Relaxed point defects in K2Zn5As4 (Cmcm)

Each is one defect in a periodic cell, named by the atoms that it adds and removes. Nearby atoms may have rearranged, and its site needn't be the most stable one. Unless it was free, the lattice is the bulk crystal's, which may come from another functional.

One Zn vacancy (As24K12Zn29), relaxed in r2SCAN:
65
Lattice="11.5499 0 0 -5.775 -10.5721 0 -11.5499 -21.1442 -11.6056" pbc="T T T"
K -14.027 -28.218 -11.567
K -9.072 -28.218 -11.567
K -8.347 -24.701 -11.552
K -3.203 -24.701 -11.552
As 0 -19.499 -10.501
As -11.55 -26.352 -10.425
As -5.775 -22.819 -10.45
Zn -5.775 -27.13 -10.34
Zn -5.775 -20.135 -10.345
Zn -11.55 -22.123 -10.161
Zn -13.074 -25.367 -8.704
Zn -10.026 -25.367 -8.704
Zn -5.775 -24.747 -8.704
As -9.69 -22.934 -8.704
As -1.86 -22.934 -8.704
Zn -7.451 -21.985 -8.704
Zn -4.098 -21.985 -8.704
As -7.599 -19.417 -8.704
As -3.951 -19.417 -8.704
Zn -9.986 -18.665 -8.704
Zn -1.564 -18.665 -8.704
Zn -5.775 -17.637 -8.704
As -1.853 -15.985 -8.704
As 1.853 -15.985 -8.704
Zn -11.55 -22.123 -7.248
Zn -5.775 -20.135 -7.064
Zn 0 -16.558 -7.068
As -5.775 -22.819 -6.959
As -5.775 -15.78 -6.984
As 0 -19.499 -6.907
K -2.572 -14.129 -5.856
K 2.572 -14.129 -5.856
K -8.252 -17.646 -5.841
K -3.297 -17.646 -5.841
K -3.105 -10.584 -5.734
K 3.105 -10.584 -5.734
As -5.775 -12.479 -4.751
As 0 -16.104 -4.666
As 0 -9.023 -4.662
Zn 0 -18.742 -4.586
Zn -5.775 -15.08 -4.629
Zn 0 -11.727 -4.562
Zn 0 -14.213 -2.901
Zn -4.143 -13.22 -2.901
Zn 4.143 -13.22 -2.901
As -1.811 -12.425 -2.901
As 1.811 -12.425 -2.901
Zn -5.775 -10.681 -2.901
Zn -1.641 -9.789 -2.901
Zn 1.641 -9.789 -2.901
As -3.949 -8.885 -2.901
As 3.949 -8.885 -2.901
Zn 0 -7.066 -2.901
Zn 4.087 -6.277 -2.901
Zn 7.463 -6.277 -2.901
As -1.801 -5.298 -2.901
As 1.801 -5.298 -2.901
Zn 0 -11.727 -1.241
Zn 5.775 -8.17 -1.217
Zn 0 -4.508 -1.174
As -5.775 -12.479 -1.052
As 0 -9.023 -1.141
As 5.775 -5.532 -1.137
K -3.105 -10.584 -0.069
K 3.105 -10.584 -0.069
